Relaxed structures from a DFT study of an O vacancy near the interface of monoclinic HfO2(001) on amorphous SiO2

They can include metastable forms and reference structures, such as a clean host or a free molecule. Learned potentials proposed many of the starting structures, and made any amorphous part.

A periodic cell (Hf50O177Si39, charge +2), relaxed in HSE06:
266
Lattice="11.4649 0 0 0.1224 11.5557 0 0 0 26.6217" pbc="T T T"
O 0.59 4.13 0.04
O 10.599 1.839 0.091
O 2.952 8.658 0.124
O 7.985 8.854 0.145
O 1.259 6.764 0.215
O 6.044 3.796 0.26
O 3.553 11.276 0.294
O 0.618 9.307 0.504
O 7.43 0.32 0.583
O 9.58 5.228 0.609
O 2.862 2.302 0.712
O 5.534 6.9 0.75
Hf 5.725 11.233 0.799
Hf 3.603 6.773 0.898
Hf 10.021 8.988 0.98
Hf 7.64 4.422 1.178
Hf 0.789 2.238 1.294
Hf 9.123 0.782 1.387
Hf 4.635 3.25 1.545
Hf 0.143 5.597 1.606
Hf 6.885 7.888 1.704
Hf 2.418 10.046 1.65
O 1.235 0.317 1.81
O 8.322 2.7 1.801
O 3.584 4.96 1.835
O 5.906 9.642 1.925
O 10.648 7.348 2.013
O 5.362 1.396 2.193
O 10.119 10.679 2.389
O 7.742 6.085 2.461
O 0.924 3.769 2.577
O 3.29 8.297 2.596
O 10.815 1.737 2.74
O 8.637 8.625 2.733
O 6.272 3.995 2.809
O 1.613 6.255 2.889
O 3.888 10.876 2.862
O 8.117 0.535 3.237
O 10.369 5.117 3.265
O 1.234 9.716 3.305
O 3.587 2.885 3.373
O 5.916 7.536 3.492
Hf 7.185 2.287 3.695
Hf 9.513 6.94 3.744
Hf 0.327 11.55 3.682
Hf 2.594 4.649 3.789
Hf 4.853 9.284 3.816
Hf 3.955 1.014 4.07
Hf 8.669 10.279 4.112
Hf 10.865 3.352 4.193
Hf 6.324 5.659 4.217
Hf 1.764 7.907 4.178
O 1.935 0.767 4.429
O 8.86 3.013 4.515
O 4.328 5.395 4.513
O 6.665 9.993 4.476
O 11.225 7.546 4.596
O 5.864 1.308 4.974
O 10.544 10.544 5.049
O 1.307 3.625 5.141
O 8.229 5.918 5.132
O 3.652 8.229 5.195
O 11.159 1.451 5.341
O 6.617 3.762 5.381
O 2.076 6.063 5.449
O 8.96 8.379 5.391
O 4.4 10.697 5.388
O 1.368 8.951 5.948
O 8.283 11.311 5.9
O 3.604 1.97 5.951
O 10.497 4.366 5.978
O 5.97 6.583 6.068
Hf 1.594 1.716 6.324
Hf 6.296 10.94 6.321
Hf 8.483 4.046 6.378
Hf 3.943 6.344 6.421
Hf 10.857 8.605 6.378
Hf 9.903 0.406 6.73
Hf 5.316 2.737 6.729
Hf 0.772 5.049 6.837
Hf 7.712 7.341 6.821
Hf 3.111 9.639 6.787
O 8.977 2.224 7.141
O 4.367 4.509 7.149
O 6.735 9.12 7.128
O 2.134 11.421 7.062
O 11.324 6.843 7.265
O 6.21 1.037 7.643
O 1.655 3.33 7.737
O 10.877 10.266 7.658
O 8.577 5.639 7.783
O 4.008 7.942 7.796
O 0.105 1.27 7.96
O 7.023 3.611 7.991
O 4.795 10.497 7.959
O 2.457 5.895 8.062
O 9.363 8.174 8.058
O 8.81 0.057 8.515
O 2.009 9.281 8.533
O 4.301 2.421 8.556
O 11.161 4.691 8.638
O 6.673 7.023 8.69
Hf 7.912 1.858 8.912
Hf 1.089 11.092 8.9
Hf 3.333 4.188 9.001
Hf 5.672 8.792 8.973
Hf 10.241 6.499 9.103
Hf 4.701 0.58 9.301
Hf 0.166 2.873 9.397
Hf 9.375 9.82 9.383
Hf 7.104 5.194 9.451
Hf 2.495 7.535 9.491
O 2.708 0.237 9.683
O 7.397 9.505 9.764
O 9.641 2.417 9.874
O 5.102 4.888 9.869
O 0.534 7.08 9.961
O 11.254 10.118 10.221
O 6.587 0.83 10.252
O 2.028 3.166 10.321
O 8.969 5.362 10.403
O 4.433 7.726 10.412
O 7.34 3.276 10.524
O 5.145 10.215 10.539
O 0.471 0.977 10.563
O 2.842 5.59 10.653
O 9.702 7.893 10.764
O 4.317 1.603 11.077
O 2.116 8.82 11.133
O 8.97 10.942 11.148
O 11.258 3.855 11.263
Hf 2.326 1.193 11.545
O 6.73 6.109 11.528
Hf 9.221 3.614 11.586
Hf 4.723 5.912 11.642
Hf 7.069 10.438 11.632
Hf 0.123 8.234 11.749
Hf 6.13 2.188 11.791
Hf 10.756 11.52 11.843
Hf 3.859 9.454 11.925
Hf 1.556 4.581 12.045
Hf 8.425 7.017 12.409
O 7.542 8.747 12.42
O 3.026 11.128 12.376
O 5.012 3.843 12.481
O 1.476 6.861 12.606
O 11.014 9.828 12.739
O 9.641 1.645 12.793
O 7.207 0.67 12.884
O 2.537 2.878 12.854
O 7.615 3.072 13.023
O 4.023 7.688 13.015
O 9.357 4.926 13.09
O 5.468 10.503 13.105
O 0.677 0.622 13.174
O 10.5 7.048 13.212
O 3.301 5.367 13.276
Si 3.995 3.106 13.537
O 4.765 1.594 13.604
Si 8.252 1.712 13.631
Si 2.74 6.857 13.607
O 0.482 4.759 13.672
Si 10.59 5.548 13.952
Si 5.034 0.055 14.242
O 1.61 9.777 14.284
O 8.126 6.894 14.401
Si 0.823 11.235 14.473
O 3.898 3.533 15.046
O 2.349 7.367 15.096
O 3.95 11.012 15.099
O 10.806 10.957 15.128
O 8.208 1.727 15.253
O 6.132 0.304 15.389
Si 1.64 8.752 15.548
O 10.4 5.293 15.555
O 1.522 0.376 15.708
O 8.985 9.063 15.669
Si 8.267 7.599 15.818
O 0.099 8.556 15.977
Si 10.401 9.694 16.056
Si 6.896 1.452 16.203
Si 2.9 11.094 16.297
O 5.996 2.79 16.447
O 6.8 7.769 16.447
Si 4.587 3.606 16.481
O 2.45 9.573 16.702
O 4.723 5.181 16.793
O 9.075 6.823 17.032
Si 10.269 5.745 17.088
O 3.495 2.968 17.48
O 3.375 0.303 17.576
O 0.209 6.425 17.569
O 10.376 10.194 17.595
O 7.26 0.845 17.657
O 4.597 7.764 17.664
O 6.376 9.955 17.716
Si 6.112 8.37 17.751
Si 4.273 6.199 17.959
Si 3.036 1.693 18.329
O 10.035 4.608 18.273
O 2.706 6.056 18.302
Si 7.049 11.123 18.601
O 1.462 1.726 18.68
Si 1.214 6.243 18.791
Si 10.042 10.597 19.086
O 5.147 5.745 19.233
O 6.693 7.873 19.194
O 8.465 10.736 19.317
O 10.831 0.271 19.545
O 3.908 1.734 19.666
Si 10.706 4.307 19.745
O 1.154 7.635 19.706
O 5.954 11.381 19.745
O 0.675 5.09 19.771
Si 0.433 1.435 19.887
O 11.007 2.761 20.084
Si 6.224 6.603 20.068
O 10.57 9.357 20.09
O 7.504 5.699 20.399
Si 4.901 0.839 20.551
Si 0.351 8.594 20.615
O 9.826 4.859 20.994
O 1.296 0.916 21.172
O 5.953 1.898 21.163
O 5.476 7.011 21.457
O 3.993 11.542 21.51
Si 8.36 5.099 21.622
O 5.159 4.395 21.772
Si 6.144 3.154 22.138
O 7.669 3.707 22.135
O 0.87 8.788 22.061
Si 2.479 0.489 22.202
Si 4.99 5.854 22.478
O 8.361 6.191 22.84
O 2.955 1.803 23.021
O 3.488 6.041 22.995
O 1.949 10.864 23.166
O 5.617 2.553 23.549
Si 0.977 9.598 23.504
O 5.951 5.858 23.784
O 10.936 9.924 23.937
Si 4.084 2.432 24.012
Si 7.35 6.58 24.069
O 1.426 5.247 24.297
O 7.147 8.153 24.306
O 10.267 0.742 24.364
O 0.086 2.962 24.402
Si 3.023 5.362 24.399
O 3.562 3.842 24.517
O 8.388 10.371 24.488
O 1.49 8.549 24.61
O 10.423 5.273 24.793
Si 9.893 10.808 24.812
Si 0.298 4.429 25.065
Si 11.271 1.629 25.227
O 4.104 1.401 25.261
Si 7.343 9.415 25.315
O 7.981 5.979 25.46
O 1.325 1.081 25.715
O 3.538 6.15 25.666
O 6.002 10.181 25.726
Si 9.567 6.118 25.856
O 10.115 7.606 26.032
Si 1.458 8.246 26.209
Si 2.889 1.073 26.253
O 10.015 10.772 26.427

A periodic cell (Hf50O177Si39, charge +1, net moment 1 μB), relaxed in HSE06:
266
Lattice="11.4649 0 0 0.1224 11.5557 0 0 0 26.6217" pbc="T T T"
O 0.59 4.131 0.037
O 10.592 1.842 0.086
O 2.954 8.659 0.123
O 7.984 8.856 0.146
O 1.263 6.774 0.214
O 6.037 3.799 0.256
O 3.545 11.276 0.296
O 0.619 9.305 0.498
O 7.422 0.331 0.576
O 9.585 5.224 0.614
O 2.86 2.299 0.722
O 5.53 6.902 0.753
Hf 5.721 11.233 0.773
Hf 3.594 6.773 0.882
Hf 10.024 8.99 0.968
Hf 7.636 4.429 1.166
Hf 0.784 2.24 1.282
Hf 9.122 0.781 1.371
Hf 4.629 3.252 1.538
Hf 0.145 5.603 1.594
Hf 2.407 10.044 1.642
Hf 6.881 7.897 1.697
O 1.224 0.316 1.808
O 8.315 2.704 1.791
O 3.578 4.961 1.833
O 5.896 9.65 1.916
O 10.65 7.352 2.015
O 5.357 1.399 2.193
O 10.115 10.684 2.389
O 7.739 6.091 2.454
O 0.922 3.772 2.571
O 3.284 8.302 2.598
O 10.81 1.743 2.734
O 8.634 8.63 2.731
O 6.27 4.002 2.803
O 1.609 6.259 2.89
O 3.874 10.879 2.865
O 8.113 0.539 3.23
O 10.37 5.122 3.264
O 1.226 9.719 3.304
O 3.589 2.891 3.375
O 5.916 7.545 3.49
Hf 0.201 -0.001 3.675
Hf 7.182 2.291 3.682
Hf 9.512 6.945 3.737
Hf 2.591 4.653 3.782
Hf 4.847 9.29 3.808
Hf 3.954 1.017 4.062
Hf 8.667 10.284 4.103
Hf 10.862 3.357 4.183
Hf 6.322 5.665 4.208
Hf 1.761 7.912 4.174
O 1.931 0.776 4.423
O 8.855 3.018 4.507
O 4.325 5.404 4.508
O 6.662 10.001 4.469
O 11.222 7.55 4.596
O 5.862 1.313 4.969
O 10.541 10.547 5.047
O 1.303 3.629 5.137
O 8.226 5.922 5.126
O 3.649 8.234 5.193
O 11.155 1.455 5.338
O 6.613 3.768 5.375
O 2.074 6.066 5.447
O 8.957 8.382 5.388
O 4.397 10.701 5.386
O 3.602 1.971 5.949
O 1.366 8.952 5.948
O 8.28 11.315 5.896
O 10.495 4.367 5.975
O 5.968 6.586 6.065
Hf 1.59 1.719 6.318
Hf 6.293 10.944 6.314
Hf 8.479 4.049 6.371
Hf 3.941 6.348 6.416
Hf 10.852 8.608 6.375
Hf 9.901 0.409 6.726
Hf 5.315 2.74 6.722
Hf 0.769 5.052 6.832
Hf 7.71 7.344 6.816
Hf 3.109 9.643 6.785
O 8.973 2.226 7.135
O 4.364 4.513 7.143
O 6.73 9.124 7.122
O 2.128 11.424 7.056
O 11.321 6.846 7.261
O 6.208 1.041 7.637
O 1.654 3.333 7.731
O 10.876 10.27 7.655
O 8.575 5.643 7.775
O 4.006 7.945 7.793
O 0.102 1.274 7.957
O 7.022 3.615 7.987
O 4.792 10.501 7.955
O 2.456 5.899 8.059
O 9.36 8.179 8.055
O 8.809 0.061 8.511
O 2.01 9.288 8.534
O 4.302 2.428 8.551
O 11.161 4.695 8.634
O 6.673 7.028 8.688
Hf 7.91 1.862 8.909
Hf 1.086 11.098 8.899
Hf 3.332 4.194 8.999
Hf 5.671 8.797 8.971
Hf 10.238 6.503 9.102
Hf 4.698 0.586 9.297
Hf 0.164 2.877 9.396
Hf 7.105 5.198 9.449
Hf 9.376 9.823 9.383
Hf 2.494 7.539 9.491
O 2.704 0.251 9.674
O 7.396 9.514 9.757
O 9.638 2.421 9.867
O 5.102 4.893 9.864
O 0.533 7.082 9.957
O 6.584 0.835 10.248
O 11.255 10.127 10.218
O 2.028 3.172 10.316
O 8.971 5.356 10.389
O 4.435 7.731 10.408
O 7.336 3.28 10.52
O 5.141 10.219 10.533
O 0.468 0.984 10.565
O 2.845 5.594 10.649
O 9.702 7.896 10.758
O 4.314 1.607 11.071
O 2.117 8.818 11.133
O 8.969 10.949 11.143
O 11.257 3.855 11.259
Hf 2.323 1.199 11.547
O 6.732 6.11 11.528
Hf 9.219 3.616 11.586
Hf 4.724 5.913 11.643
Hf 7.067 10.447 11.627
Hf 6.126 2.191 11.792
Hf 0.121 8.23 11.753
Hf 3.861 9.455 11.926
Hf 10.756 11.522 11.851
Hf 1.554 4.587 12.046
Hf 8.421 7.025 12.429
O 7.533 8.754 12.411
O 3.02 11.127 12.358
O 5.01 3.849 12.476
O 1.478 6.854 12.6
O 10.998 9.821 12.73
O 9.638 1.651 12.793
O 7.208 0.677 12.878
O 2.538 2.884 12.852
O 7.612 3.077 13.018
O 4.025 7.683 13.008
O 9.354 4.93 13.083
O 5.467 10.517 13.092
O 0.676 0.612 13.179
O 10.5 7.044 13.206
O 3.301 5.366 13.272
Si 3.994 3.118 13.543
O 4.765 1.604 13.595
Si 8.249 1.719 13.637
Si 2.739 6.857 13.608
O 0.475 4.756 13.663
Si 10.584 5.545 13.961
Si 5.036 0.064 14.24
O 1.604 9.77 14.279
O 8.13 6.908 14.405
Si 0.824 11.23 14.488
O 3.901 3.546 15.048
O 2.347 7.368 15.089
O 3.947 11.014 15.074
O 10.811 10.955 15.137
O 8.2 1.736 15.253
O 6.133 0.315 15.382
O 10.392 5.286 15.552
Si 1.641 8.753 15.557
O 1.536 0.374 15.707
O 9.001 9.065 15.667
Si 8.285 7.605 15.834
O 0.106 8.565 15.988
Si 10.407 9.704 16.098
Si 6.889 1.461 16.214
Si 2.918 11.093 16.296
O 5.99 2.804 16.439
Si 4.578 3.618 16.496
O 6.816 7.77 16.454
O 2.478 9.571 16.686
O 4.707 5.19 16.81
O 9.097 6.82 17.028
Si 10.297 5.743 17.1
O 3.49 2.961 17.48
O 0.244 6.399 17.542
O 3.418 0.308 17.554
O 10.367 10.204 17.618
O 7.241 0.856 17.662
O 4.614 7.771 17.667
O 6.397 9.956 17.718
Si 6.127 8.373 17.762
Si 4.256 6.215 17.983
Si 3.045 1.679 18.332
O 10.04 4.608 18.276
O 2.701 6.085 18.324
Si 7.072 11.121 18.615
O 1.477 1.675 18.674
Si 1.204 6.327 18.834
O 5.154 5.752 19.241
O 6.709 7.87 19.202
Si 10.073 10.542 19.154
O 8.476 10.756 19.321
O 10.817 0.28 19.551
O 3.929 1.728 19.66
Si 10.738 4.309 19.744
O 1.108 7.7 19.685
O 5.958 11.37 19.749
O 0.685 5.106 19.764
Si 0.437 1.41 19.887
O 11.049 2.764 20.068
Si 6.239 6.599 20.072
O 10.53 9.349 20.137
O 7.511 5.684 20.405
Si 4.902 0.821 20.556
Si 11.486 8.219 20.788
O 9.827 4.803 21
O 1.309 0.94 21.186
O 5.952 1.879 21.18
O 5.5 7.001 21.471
O 3.995 11.537 21.519
Si 8.376 5.079 21.619
O 5.162 4.382 21.777
O 0.894 8.838 22.016
Si 6.149 3.141 22.143
O 7.669 3.695 22.144
Si 2.471 0.468 22.211
Si 4.997 5.842 22.476
O 8.362 6.16 22.854
O 2.966 1.785 23.038
O 3.494 6.027 22.994
O 1.95 10.883 23.211
Si 0.98 9.568 23.435
O 5.624 2.553 23.564
O 5.944 5.845 23.797
Si 4.089 2.423 24.014
O 10.954 9.909 23.97
Si 7.35 6.558 24.068
O 1.428 5.245 24.301
O 7.155 8.133 24.314
O 10.26 0.738 24.366
O 0.082 2.961 24.398
Si 3.026 5.351 24.391
O 3.558 3.83 24.529
O 8.395 10.363 24.492
O 1.497 8.546 24.598
O 10.421 5.268 24.797
Si 9.908 10.794 24.804
Si 0.298 4.427 25.058
Si 11.267 1.626 25.218
O 4.122 1.408 25.285
Si 7.351 9.405 25.304
O 7.975 5.963 25.474
O 1.321 1.099 25.731
O 3.54 6.137 25.664
O 6.007 10.171 25.718
Si 9.563 6.11 25.857
O 10.106 7.597 26.042
Si 1.461 8.254 26.182
Si 2.889 1.076 26.253
O 10.005 10.777 26.432

A periodic cell (Hf50O177Si39), relaxed in HSE06:
266
Lattice="11.4649 0 0 0.1224 11.5557 0 0 0 26.6217" pbc="T T T"
O 10.492 1.811 0.106
O 0.516 4.065 0.055
O 2.869 8.632 0.093
O 7.932 8.815 0.106
O 3.448 11.309 0.094
O 1.174 6.721 0.216
O 6.143 4.139 0.313
O 2.773 2.283 0.513
O 9.629 5.279 0.536
O 0.58 9.294 0.511
O 7.448 0.249 0.618
Hf 5.684 11.389 0.672
O 5.449 7.006 0.761
Hf 3.54 6.772 0.948
Hf 9.99 9.001 0.974
Hf 0.777 2.222 1.223
Hf 7.745 4.478 1.251
Hf 9.116 0.779 1.408
Hf 4.716 3.18 1.395
Hf 0.122 5.575 1.588
Hf 2.4 10.088 1.554
Hf 6.815 7.981 1.681
O 1.189 0.304 1.78
O 8.304 2.677 1.816
O 3.608 4.894 1.76
O 5.848 9.723 1.889
O 10.624 7.343 2.009
O 5.463 1.439 2.367
O 10.121 10.681 2.401
O 0.903 3.766 2.544
O 7.738 6.158 2.468
O 3.28 8.347 2.568
O 10.817 1.738 2.74
O 8.611 8.659 2.72
O 6.297 4.011 2.831
O 1.669 6.262 2.826
O 3.848 10.953 2.786
O 3.538 2.846 3.229
O 10.324 5.11 3.236
O 8.139 0.551 3.284
O 1.243 9.73 3.271
O 5.884 7.575 3.495
Hf 7.144 2.285 3.69
Hf 2.618 4.613 3.696
Hf 9.492 6.963 3.713
Hf 4.834 9.344 3.747
Hf 0.335 11.55 3.654
Hf 3.969 1.046 4.031
Hf 1.767 7.925 4.132
Hf 8.664 10.294 4.1
Hf 10.856 3.346 4.159
Hf 6.314 5.683 4.18
O 1.934 0.786 4.411
O 8.853 3.034 4.512
O 4.319 5.386 4.482
O 6.653 10.027 4.46
O 11.224 7.555 4.569
O 5.861 1.314 5.037
O 10.543 10.551 5.047
O 1.304 3.636 5.102
O 8.216 5.929 5.123
O 3.642 8.249 5.16
O 11.153 1.465 5.337
O 4.378 10.72 5.348
O 6.606 3.778 5.389
O 2.067 6.075 5.416
O 8.953 8.383 5.372
O 3.596 2.045 5.901
O 1.363 8.97 5.918
O 8.281 11.299 5.924
O 10.498 4.381 5.96
O 5.957 6.591 6.053
Hf 1.595 1.74 6.283
Hf 8.482 4.057 6.349
Hf 10.854 8.622 6.341
Hf 6.283 10.963 6.294
Hf 3.929 6.358 6.376
Hf 9.904 0.42 6.712
Hf 5.318 2.752 6.718
Hf 3.107 9.656 6.744
Hf 0.772 5.066 6.789
Hf 7.7 7.348 6.794
O 2.139 11.447 7.039
O 8.975 2.238 7.136
O 4.368 4.534 7.141
O 6.718 9.124 7.102
O 11.317 6.858 7.237
O 10.88 10.28 7.644
O 6.21 1.052 7.659
O 1.651 3.358 7.712
O 8.575 5.656 7.777
O 4.003 7.96 7.767
O 0.107 1.293 7.947
O 4.788 10.521 7.929
O 7.026 3.627 7.996
O 2.453 5.919 8.038
O 9.357 8.195 8.03
O 8.831 0.086 8.519
O 4.281 2.434 8.535
O 2.011 9.304 8.504
O 11.158 4.713 8.621
O 6.671 7.038 8.682
Hf 7.919 1.877 8.906
Hf 5.673 8.81 8.938
Hf 1.094 11.117 8.872
Hf 3.328 4.211 8.971
Hf 10.238 6.519 9.068
Hf 4.709 0.6 9.283
Hf 0.162 2.898 9.373
Hf 7.107 5.209 9.441
Hf 9.384 9.834 9.357
Hf 2.497 7.558 9.452
O 2.712 0.261 9.664
O 7.397 9.542 9.726
O 9.642 2.447 9.878
O 5.102 4.899 9.861
O 0.534 7.11 9.921
O 11.262 10.14 10.2
O 6.593 0.85 10.254
O 2.024 3.187 10.302
O 8.97 5.393 10.414
O 4.432 7.744 10.389
O 0.472 0.999 10.541
O 7.346 3.301 10.534
O 5.146 10.235 10.509
O 2.841 5.608 10.631
O 9.701 7.928 10.724
O 4.324 1.633 11.06
O 2.119 8.846 11.101
O 8.975 10.96 11.132
O 11.26 3.879 11.255
Hf 2.327 1.22 11.52
O 6.722 6.125 11.522
Hf 9.228 3.642 11.599
Hf 4.717 5.932 11.624
Hf 7.071 10.464 11.599
Hf 0.123 8.264 11.704
Hf 6.135 2.208 11.791
Hf 10.759 11.544 11.825
Hf 3.859 9.476 11.895
Hf 1.56 4.602 12.027
O 3.036 11.153 12.343
Hf 8.422 7.038 12.389
O 7.537 8.764 12.372
O 5.015 3.865 12.486
O 1.471 6.884 12.564
O 11.019 9.85 12.707
O 9.641 1.66 12.796
O 2.545 2.901 12.84
O 7.21 0.684 12.877
O 7.618 3.083 13.039
O 4.012 7.719 12.996
O 0.699 0.666 13.138
O 9.373 4.938 13.124
O 5.474 10.519 13.077
O 10.495 7.076 13.159
O 3.295 5.401 13.265
Si 4 3.116 13.536
O 4.773 1.606 13.59
Si 8.253 1.718 13.642
Si 2.723 6.891 13.582
O 0.491 4.789 13.654
Si 10.614 5.603 13.95
Si 5.039 0.063 14.224
O 1.609 9.835 14.253
O 8.097 6.942 14.372
Si 0.834 11.295 14.452
O 3.9 3.527 15.048
O 2.303 7.416 15.057
O 3.941 11.023 15.057
O 10.796 11.044 15.057
O 8.203 1.7 15.264
O 6.124 0.296 15.384
Si 1.607 8.808 15.517
O 10.504 5.47 15.565
O 8.954 9.135 15.561
O 1.539 0.42 15.69
Si 8.24 7.676 15.78
O 11.52 8.657 15.909
Si 10.353 9.791 15.997
Si 6.889 1.429 16.225
Si 2.913 11.122 16.277
O 6.019 2.799 16.425
O 6.78 7.844 16.431
Si 4.611 3.619 16.48
O 2.437 9.607 16.669
O 4.712 5.201 16.771
O 9.052 6.919 16.991
Si 10.323 5.934 17.102
O 3.441 0.316 17.538
O 3.564 2.974 17.51
O 10.257 10.316 17.503
O 0.167 6.724 17.636
O 7.198 0.812 17.684
O 4.583 7.743 17.671
Si 6.102 8.324 17.797
Si 4.181 6.191 17.944
O 6.353 9.908 17.866
O 10.13 4.755 18.242
O 2.606 6.087 18.2
Si 3.086 1.687 18.333
O 1.502 1.696 18.584
Si 7.041 11.111 18.696
Si 1.217 6.581 18.849
Si 10.075 10.714 19.041
O 4.978 5.671 19.246
O 6.657 7.701 19.203
O 10.619 0.609 19.274
O 8.479 10.738 19.356
O 1.443 7.997 19.597
Si 0.391 1.523 19.749
O 3.926 1.711 19.693
Si 10.787 4.496 19.734
O 5.952 11.413 19.843
O 0.614 5.472 19.862
O 11.254 2.983 20.013
O 10.872 9.658 19.974
Si 6.142 6.428 20.057
O 7.372 5.435 20.309
Si 0.843 9.146 20.57
Si 4.736 0.711 20.658
O 9.766 4.809 20.948
O 1.134 0.828 21.028
O 3.7 11.329 21.352
Si 8.289 4.944 21.543
O 5.461 6.8 21.489
Si 2.08 11.024 21.457
O 5.66 1.631 21.603
O 5.195 4.171 21.981
O 0.547 8.473 22.038
O 7.689 3.505 22.073
Si 6.183 2.944 22.364
Si 5.015 5.674 22.565
O 8.254 6.098 22.704
O 1.687 10.585 23.007
O 3.522 5.806 23.102
Si 0.73 9.303 23.416
O 6.055 2.481 23.919
O 5.967 5.809 23.866
Si 7.371 6.56 23.998
O 10.76 9.774 23.965
O 10.129 0.669 24.334
O 7.117 8.13 24.251
O 11.232 2.955 24.42
O 1.689 4.666 24.365
O 8.27 10.382 24.492
O 3.53 1.413 24.591
Si 3.2 5.16 24.561
O 1.326 8.38 24.599
O 10.687 5.467 24.763
Si 9.795 10.738 24.804
Si 4.797 2.421 24.909
O 4.116 3.872 24.938
Si 0.316 4.333 25.068
Si 11.091 1.582 25.21
O 8.128 5.995 25.32
Si 7.268 9.38 25.29
O 1.127 1.052 25.677
O 3.436 6.206 25.708
O 5.941 10.169 25.715
Si 9.669 6.186 25.784
Si 2.761 1.078 25.981
O 10.13 7.69 26.017
Si 1.373 8.2 26.197
O 5.201 1.815 26.377
O 9.957 10.741 26.421
